Relaxed structures: amorphous Ag5Se82Te13

A learned potential made each cell by melting and quenching, and DFT then relaxed it at 0 K.

A cell of the glass, with its volume free (Ag4Se80Te13), relaxed in r2SCAN+rVV10:
97
Lattice="14.2819 0 0 0 14.2819 0 0 0 14.2819" pbc="T T T"
Se 12.717 5.667 0.232
Ag 9.81 2.172 0.344
Se 6.867 8.45 0.433
Se 13.497 9.752 0.531
Se 8.158 13.441 0.499
Se 5.368 1.708 0.92
Se 9.982 12.059 1.193
Se 4.769 5.368 1.318
Se 12.823 3.482 1.447
Se 4.585 9.042 1.445
Te 0.81 7.956 1.455
Se 1.323 0.361 1.889
Te 5.454 11.447 1.877
Se 8.235 5.681 1.959
Se 10.664 8.21 2.23
Ag 8.341 9.585 2.221
Se 8.31 1.623 2.271
Se 13.732 13.243 2.265
Se 4.7 3.34 2.515
Se 12.203 10.047 2.459
Se 2.292 9.447 2.817
Se 12.149 0.478 3.123
Te 8.167 3.642 3.677
Se 3.827 12.187 3.681
Se 1.856 5.63 3.835
Se 8.155 11.614 3.771
Se 2.261 0.658 4.013
Se 13.883 6.189 4.057
Se 10.771 7.107 4.298
Se 10.572 3.021 4.639
Te 7.018 8.091 4.578
Se 0.824 2.355 4.893
Se 2.987 7.373 4.985
Se 10.192 11.695 4.985
Se 5.91 1.211 5.254
Te 13.098 0.906 5.461
Se 6.278 5.824 5.513
Se 0.592 11.703 5.483
Se 9.267 8.308 5.709
Se 0.304 9.335 5.82
Se 4.5 3.026 5.923
Te 4.983 12.336 5.98
Se 13.721 5.088 6.283
Se 12.391 9.042 6.669
Se 10.338 3.597 6.853
Te 4.092 6.222 7.009
Se 11.623 5.605 7.106
Se 7.326 1.236 7.164
Se 3.958 10.434 7.415
Te 9.687 12.32 7.358
Se 1.093 12.615 7.564
Te 2.975 2.181 7.748
Ag 1.629 8.599 7.945
Se 12.924 12.446 7.881
Se 5.54 8.84 8.19
Se 8.4 6.375 8.39
Se 6.883 13.61 8.376
Se 13.89 2.264 8.746
Se 1.409 6.172 8.759
Se 9.256 10.178 8.837
Se 12.468 9.45 9.011
Se 11.744 1.315 9.13
Se 7.088 4.654 9.271
Se 4.714 2.157 9.657
Te 6.879 10.415 9.808
Se 12.356 13.473 9.894
Se 5.056 14.186 9.952
Se 12.108 7.412 10.116
Se 1.376 10.112 10.082
Se 5.243 5.888 10.18
Te 9.577 7.266 10.556
Se 8.682 1.67 10.747
Se 3.594 11.16 10.691
Se 0.799 2.141 10.752
Se 1.814 14.258 10.768
Se 2.147 6.531 10.948
Se 9.189 13.549 11.256
Se 11.141 3.919 11.64
Se 1.015 8.519 11.689
Se 10.861 11.054 11.993
Se 5.855 6.954 12.185
Ag 7.368 9.059 12.221
Se 13.111 4.97 12.335
Se 7.216 2.036 12.587
Se 3.479 3.483 12.567
Se 7.467 12.799 12.612
Se 11.471 1.694 12.745
Te 0.662 12.909 12.661
Se 7.387 4.36 12.802
Se 3.767 10.51 12.863
Se 9.785 9.404 13.135
Se 3.48 1.454 13.772
Se 11.62 12.497 13.831
Se 13.454 2.109 13.996
Se 2.666 12.341 14.085
Se 9.203 4.92 14.25
Te 2.6 5.171 14.266

A cell of the glass, with its volume free (Ag6Se83Te13), relaxed in r2SCAN+rVV10:
102
Lattice="14.5068 0 0 0 14.5068 0 0 0 14.5068" pbc="T T T"
Se 0.962 12.309 0.035
Se 1.454 1.219 0.084
Se 4.905 12.889 0.057
Te 8.647 14.101 0.092
Se 9.143 8.924 0.165
Se 11.961 9.374 0.429
Se 1.094 10.035 0.409
Se 8.9 5.7 0.61
Te 12.906 7.025 0.599
Se 4.042 5.06 0.997
Te 13.096 12.94 0.977
Se 11.802 2.153 1.26
Se 6.678 0.879 1.421
Se 13.774 3.765 1.391
Se 3.692 7.15 1.968
Te 6.138 8.058 2.224
Se 10.055 13.843 2.309
Se 4.564 3.537 2.737
Se 7.736 5.905 2.666
Ag 9.543 7.958 2.663
Se 8.03 2.247 2.783
Se 10.593 10.422 3.127
Se 2.552 2.448 3.275
Se 11.396 4.951 3.398
Se 0.651 5.752 3.356
Te 13.842 14.267 3.406
Se 9.005 12.132 3.539
Se 1.647 13.323 3.455
Te 13.939 7.935 3.568
Se 5.273 11.565 3.577
Se 1.248 11.035 3.918
Se 11.536 7.111 4.347
Se 4.833 13.603 4.65
Se 6.827 1.973 4.803
Se 4.224 9.884 4.796
Se 12.34 3.559 5.027
Se 11.953 10.224 5.018
Se 8.122 9.232 5.073
Ag 2.441 6.032 5.247
Se 4.979 6.4 5.28
Se 10.617 0.31 5.479
Se 2.111 3.118 5.496
Se 6.938 14.279 5.57
Se 10.356 2.623 5.955
Se 0.397 11.073 6.121
Te 6.063 8.971 6.486
Se 13.738 0.915 6.721
Se 3.723 1.965 6.789
Ag 10.127 9.339 6.774
Se 0.336 6.491 6.95
Se 2.708 14.314 7.039
Te 5.448 4.716 7.112
Se 11.883 13.933 7.23
Se 10.414 6.679 7.428
Se 6.559 11.372 7.542
Se 2.148 11.202 7.641
Se 8.254 5.969 7.99
Se 0.635 4.501 8.21
Se 0.852 0.391 8.331
Se 2.684 8.955 8.278
Se 12.859 3.91 8.548
Se 0.543 8.126 8.672
Se 7.894 2.39 8.844
Se 7.379 0.083 8.935
Se 10.248 2.414 8.961
Se 11.509 10.016 8.99
Se 3.75 5.266 9.058
Se 9.705 11.49 9.181
Se 7.235 7.669 9.371
Te 11.845 6.071 9.557
Se 5.93 10.98 9.747
Se 4.856 3.591 10.229
Te 13.288 12.162 10.206
Se 4.225 12.556 10.254
Se 13.755 1.554 10.719
Te 10.559 13.275 10.947
Se 7.858 13.889 11.099
Ag 9.522 5.246 11.215
Se 1.696 5.391 11.281
Ag 11.349 8.58 11.26
Se 2.598 11.211 11.338
Se 10.066 2.551 11.414
Te 6.691 5.105 11.487
Te 8.576 8.005 11.576
Se 4.339 7.93 11.659
Ag 13.925 6.265 11.767
Se 14.261 14.007 11.791
Se 12.331 2.878 12.096
Se 4.115 9.991 12.691
Se 12.848 10.302 12.75
Se 0.383 9.124 12.773
Se 4.398 14.495 12.845
Se 11.685 6.311 12.91
Se 2.842 6.591 12.942
Se 10.211 12.023 13.127
Se 6.63 3.258 13.35
Se 0.459 3.299 13.992
Se 12.499 0.727 14.078
Se 7.016 12.077 14.122
Se 8.752 3.464 14.313
Se 6.77 8.339 14.304
Se 3.77 1.66 14.359

A cell of the glass, with its volume free (Ag4Se81Te13), relaxed in r2SCAN+rVV10:
98
Lattice="14.5033 0 0 0 14.5033 0 0 0 14.5033" pbc="T T T"
Se 8.85 0.242 0.056
Te 6.872 6.866 0.119
Se 2.391 0.831 0.476
Se 1.157 2.831 0.481
Se 6.201 9.742 0.814
Se 13.792 14.062 0.812
Se 5.772 0.319 1.103
Se 13.966 5.336 1.107
Se 0.685 10.954 1.611
Se 2.312 7.555 1.724
Se 10.472 6.947 1.898
Se 9.946 0.739 2.071
Se 5.188 2.223 2.412
Se 0.303 8.796 2.377
Ag 4.336 9.216 2.529
Te 7.333 3.596 2.671
Se 2.733 11.614 2.667
Se 11.1 13.309 2.729
Se 10.529 4.868 2.834
Se 5.948 7.101 2.886
Te 13.739 2.68 3.145
Se 9.839 9.847 3.085
Ag 14.258 5.535 3.759
Se 9.448 11.926 3.921
Se 0.478 0.601 3.972
Se 3.304 4.177 4.17
Se 11.94 9.123 4.259
Se 7.596 7.063 4.5
Se 8.232 0.287 5.007
Se 11.732 5.084 4.951
Se 12.806 11.062 5.049
Se 2.345 11.286 4.962
Se 1.277 7.103 5.149
Se 12.006 2.786 5.15
Se 7.667 3.373 5.203
Te 3.636 9.053 5.226
Se 3.522 2.199 5.4
Se 5.828 10.433 5.761
Se 3.12 5.824 5.873
Se 1.377 1.461 5.991
Se 6.78 5.466 6.016
Se 10.139 14.446 6.298
Se 6.458 0.109 6.626
Se 6.953 8.897 7.13
Se 11.976 11.215 7.334
Se 13.209 7.116 7.638
Se 6.94 12.59 7.62
Se 13.287 0.293 7.701
Se 9.79 1.861 7.732
Se 14.23 4.981 7.841
Se 9.328 6.459 7.926
Se 1.889 10.346 8.221
Se 13.67 12.518 8.226
Se 5.342 3.578 8.334
Se 3.302 12.032 9.038
Se 2.127 1.629 9.065
Te 4.301 7.314 9.101
Se 8.852 4.498 9.221
Te 11.322 7.196 9.343
Se 6.186 9.121 9.348
Te 8.784 13.238 9.382
Te 11.649 1.25 9.501
Se 1.472 5.238 9.502
Te 4.623 1.424 9.571
Ag 12.733 3.737 9.617
Se 2.286 8.663 9.83
Se 6.641 4.748 9.931
Se 8.87 10.846 10.082
Se 1.058 3.137 10.541
Se 1.964 13.137 10.628
Se 11.851 10.224 10.898
Se 7.286 14.15 11.183
Se 13.657 8.706 11.384
Se 12.705 12.286 11.616
Se 9.546 2.334 11.737
Se 14.175 0.694 11.839
Se 9.243 8.127 11.997
Se 12.71 4.34 12.146
Se 6.891 7.567 12.13
Se 3.884 5.454 12.155
Ag 7.426 11.708 12.264
Se 1.94 6.648 12.628
Se 10.422 4.25 12.73
Te 1.733 11.599 12.656
Se 3.365 0.892 12.89
Se 10.586 0.373 12.963
Se 5.413 10.335 13.191
Se 5.744 1.078 13.43
Se 13.824 8.707 13.712
Se 3.902 12.119 13.824
Te 13.348 1.718 13.958
Se 9.739 9.114 14.034
Se 6.52 4.31 14.064
Se 2.864 8.26 14.095
Se 9.3 11.433 14.117
Te 11.875 12.454 14.146
Se 4.186 4.246 14.216
Te 12.297 6.628 14.35

A cell of the glass, with its volume free (Ag6Se83Te13), relaxed in r2SCAN+rVV10:
102
Lattice="14.3329 0 0 0 14.3329 0 0 0 14.3329" pbc="T T T"
Se 10.453 5.861 0.109
Se 10.965 2.163 0.206
Se 10.76 12.683 0.29
Se 6.705 11.304 0.385
Se 3.056 3.751 0.648
Se 4.385 13.991 0.692
Te 1.195 6.984 0.802
Se 4.532 7.67 0.892
Se 0.869 4.472 0.997
Se 6.49 2.343 1.3
Se 1.601 10.75 1.318
Se 7.041 4.669 1.47
Se 12.164 11.153 1.514
Se 10.863 9.165 1.625
Se 13.55 14.255 1.702
Se 6.535 7.955 2.241
Se 1.229 1.015 2.386
Se 9.951 3.965 2.648
Se 7.475 0.969 2.932
Se 3.982 4.164 2.945
Se 3.966 13.108 2.895
Se 5.259 11.042 2.97
Se 12.072 2.977 3.342
Se 12.314 6.578 3.254
Se 9.365 9.694 3.332
Se 1.98 7.293 3.411
Se 0.848 10.62 3.583
Se 2.137 4.997 3.999
Se 10.639 13.478 4.004
Te 9.658 6.043 4.075
Se 5.923 7.138 4.339
Ag 13.949 8.294 4.377
Se 14.007 12.456 4.521
Se 0.879 1.577 4.604
Se 12.959 4.728 4.605
Te 5.485 0.731 4.694
Se 7.08 5.072 4.847
Se 8.601 12.877 4.941
Se 11.033 9.784 5.083
Se 4.267 10.433 5.086
Se 9.015 2.617 5.603
Se 1.3 13.796 5.661
Se 11.73 0.261 5.754
Se 7.559 9.352 6.298
Se 5.909 11.013 6.654
Se 10.358 7.037 6.826
Te 9.545 11.078 6.779
Te 6.824 2.005 6.915
Se 13.789 9.204 6.855
Te 14.268 6.634 7.11
Te 3.693 1.197 7.274
Se 10.384 3.249 7.403
Te 3.135 3.975 7.41
Ag 6.744 5.412 7.399
Se 2.439 6.996 7.377
Se 11.847 12.838 7.373
Se 0.679 3.628 7.535
Se 7.746 14.088 7.939
Te 1.719 11.131 8.004
Se 5.36 7.518 8.08
Se 9.443 5.231 8.282
Se 10.396 8.684 8.637
Se 3.854 12.51 8.695
Te 13.659 0.246 8.862
Ag 2.205 8.889 9.433
Se 13.146 6.387 9.5
Se 12.579 10.661 9.679
Te 8.07 8.12 9.807
Se 5.97 4.401 9.897
Se 4.089 7.101 10.021
Se 8.369 0.292 10.094
Se 1.442 1.269 10.119
Se 4.626 10.804 10.253
Ag 0.344 12.016 10.252
Se 4.494 2.517 10.4
Se 11.792 3.267 10.546
Se 11.913 0.922 10.63
Se 6.857 11.349 10.629
Se 10.908 11.96 10.638
Se 8.072 3.929 10.672
Se 14.269 7.945 10.728
Se 2.329 13.641 11.079
Se 1.016 4.356 11.366
Te 6.419 13.772 11.569
Se 5.547 7.989 11.74
Se 1.495 6.486 12.086
Se 9.135 8.521 12.126
Se 13.164 4.005 12.303
Se 10.822 6.856 12.347
Se 2.074 9.691 12.457
Se 4.908 2.157 12.654
Se 13.76 12.568 12.716
Ag 7.503 2.376 12.788
Se 10.28 11.124 12.817
Se 9.614 0.84 13.098
Se 4.968 6.331 13.397
Se 1.401 13.593 13.358
Te 14.309 10.04 13.721
Se 8.278 4.965 13.825
Se 4.66 11.997 13.824
Ag 8.036 13.358 14.004
Se 13.131 1.39 14.201

A cell of the glass, with its volume free (Ag4Se81Te13), relaxed in r2SCAN+rVV10:
98
Lattice="14.3971 0 0 0 14.3971 0 0 0 14.3971" pbc="T T T"
Se 6.394 10.309 0.078
Te 11.876 0.736 0.598
Se 9.927 10.343 0.809
Se 1.727 3.485 0.942
Se 12.146 9.695 1.243
Se 8.398 6.64 1.377
Te 5.385 5.531 1.496
Se 13.426 11.653 1.475
Se 3.036 12.161 1.508
Se 12.951 6.299 1.558
Se 11.471 4.517 1.93
Se 8.342 13.393 2.322
Te 8.134 1.487 2.524
Se 3.35 4.188 2.531
Se 2.027 10.387 2.792
Se 4.753 13.038 2.928
Se 9.456 5.115 2.982
Se 10.602 13.005 3.127
Te 0.328 0.267 3.194
Se 4.196 0.909 3.174
Se 0.214 6.39 3.247
Se 3.732 8.999 3.369
Se 7.183 8.846 3.646
Se 11.351 2.065 3.948
Se 6.318 5.019 3.892
Se 9.474 9.032 4.026
Se 13.72 2.361 4.143
Se 14.022 8.254 4.475
Se 6.845 1.554 4.764
Se 6.147 7.15 4.944
Se 10.801 0.002 4.971
Se 2.848 1.187 5.102
Se 14.302 13.188 5.319
Se 4.574 10.207 5.526
Se 2.9 11.731 5.752
Se 9.562 10.45 5.994
Te 2.637 5.013 6.101
Se 11.907 10.468 6.1
Te 9.886 5.75 6.19
Se 13.206 4.815 6.33
Se 8.303 2.165 6.51
Te 12.734 7.354 6.616
Se 7.696 4.414 6.763
Se 2.324 7.437 6.785
Se 4.354 1.684 6.931
Se 1.214 10.506 6.918
Se 0.406 0.207 7.1
Se 6.347 12.751 7.161
Se 0.737 4.153 7.541
Se 12.838 1.447 7.557
Te 8.928 8.303 7.875
Ag 12.112 12.252 7.875
Ag 5.827 10.433 8.046
Se 4.231 14.334 8.446
Se 10.819 5.306 8.574
Te 5.509 7.821 8.726
Se 11.59 0.114 9.032
Se 2.984 7.483 9.039
Se 7.528 13.526 9.054
Se 1.639 10.925 9.18
Se 9.358 12.082 9.196
Te 5.294 3.839 9.547
Se 8.911 6.159 9.717
Se 8.058 10.082 9.716
Se 2.84 3.313 9.865
Se 13.985 11.73 9.953
Se 11.643 8.839 10.122
Se 2.625 0.96 10.165
Se 0.126 6.523 10.665
Se 11.313 3.157 11.024
Te 13.788 14.16 11.016
Se 8.986 3.544 11.443
Ag 5.79 7.535 11.413
Se 13.567 8.601 11.393
Se 6.099 4.824 11.74
Te 9.515 8.387 11.717
Se 3.164 9.838 11.826
Se 5.237 0.651 11.953
Se 4.145 11.942 12.134
Se 11.988 12.563 12.16
Se 6.471 11.481 12.452
Se 0.894 5.696 12.694
Se 7.391 0.115 12.806
Se 12.484 3.981 12.877
Se 9.801 10.809 12.927
Se 1.195 13.545 12.947
Se 3.164 6.576 13.036
Se 10.586 14.265 12.985
Se 10.939 6.75 13.216
Se 2.784 3.085 13.307
Se 8.382 2.203 13.398
Se 13.598 2.001 13.598
Se 6.931 8.163 13.648
Se 9.016 5.5 13.796
Te 0.6 11.273 13.818
Se 4.325 1.332 14.043
Se 2.879 8.688 13.963
Ag 6.097 3.528 14.129

A cell of the glass, with its volume free (Ag6Se83Te13), relaxed in r2SCAN+rVV10:
102
Lattice="14.4378 0 0 0 14.4378 0 0 0 14.4378" pbc="T T T"
Te 7.464 10.218 0.19
Se 4.065 12.189 0.241
Se 1.718 12.439 0.179
Se 5.806 1.495 0.541
Se 13.633 5.634 0.576
Se 12.959 11.939 0.728
Se 7.946 4.614 0.856
Se 13.786 1.813 1.004
Se 0.598 3.811 1.079
Se 3.379 8.161 1.343
Te 9.754 10.381 1.57
Se 7.89 1.169 1.688
Ag 11.492 2.737 1.69
Se 9.549 6.071 1.657
Se 1.781 9.734 2.227
Se 4.793 4.945 2.275
Ag 9.784 13.067 2.42
Se 12.808 6.406 2.623
Te 7.256 7.945 2.907
Te 2.62 6.105 2.951
Te 14.068 12.183 3.042
Se 11.091 4.881 3.14
Se 5.174 9.519 3.226
Se 7.023 12.832 3.238
Se 10.773 0.849 3.448
Se 3.038 13.058 3.454
Se 5.239 1.668 3.777
Se 0.563 8.521 3.803
Se 6.138 5.911 3.998
Se 2.982 0.893 4.108
Se 14.219 1.159 4.218
Se 12.519 10.725 4.402
Se 8.521 3.601 4.606
Se 6.236 11.159 4.73
Se 6.625 0.133 4.835
Se 14.435 3.41 4.77
Se 2.31 3.921 4.809
Se 10.5 11.957 4.896
Ag 4.005 7.45 5.253
Se 3.505 11.754 5.349
Se 10.036 1.866 5.401
Se 9.375 9.958 5.449
Se 1.653 8.852 5.938
Se 9.425 5.286 6.053
Se 1.281 11.151 6.305
Se 0.053 14.336 6.261
Se 12.095 7.84 6.427
Se 13.809 6.257 6.588
Se 4.878 4.038 6.851
Se 12.323 14.034 7.048
Se 7.635 6.415 7.056
Se 5.285 9.292 7.194
Te 2.795 5.579 7.297
Se 8.823 14.066 7.529
Se 4.011 0.978 7.71
Se 7.616 1.709 7.707
Se 12.465 4.558 7.719
Se 9.263 9.879 7.835
Se 12.68 9.62 7.865
Se 3.038 13.365 8.156
Se 14.158 3.008 8.309
Se 6.473 4.814 8.354
Te 6.998 10.823 8.544
Se 3.484 9.063 8.699
Ag 12.273 1.142 9.044
Se 5.905 1.223 9.209
Se 3.707 6.844 9.477
Se 1.521 0.178 9.719
Ag 11.869 6.152 9.745
Se 8.673 13.319 9.744
Se 9.722 2.976 9.956
Se 0.677 7.767 9.96
Te 11.272 13.26 10.246
Te 12.597 8.716 10.271
Se 0.782 3.586 10.421
Se 0.465 12.595 10.457
Te 9.265 5.507 10.697
Se 6.364 8.008 10.894
Se 9.852 9.837 10.903
Se 4.765 12.233 10.935
Se 4.056 3.918 11.174
Se 11.621 2.348 11.301
Se 0.043 1.54 11.572
Se 12.593 4.525 11.859
Se 8.599 8.251 11.946
Te 4.178 0.012 11.976
Se 13.617 13.401 12.204
Se 6.038 4.489 12.323
Se 1.012 7.504 12.253
Se 6.45 1.006 12.729
Se 5.665 6.772 12.754
Se 10.572 5.249 12.899
Se 7.843 12.142 12.896
Se 2.512 4.053 12.966
Se 4.629 10.76 12.958
Se 10.169 12.403 13.029
Se 1.199 9.732 13.076
Ag 1.072 0.315 13.686
Se 2.973 2.077 14.138
Te 13.27 9.639 14.145
Te 9.344 2.45 14.4
Se 10.683 14.24 14.43
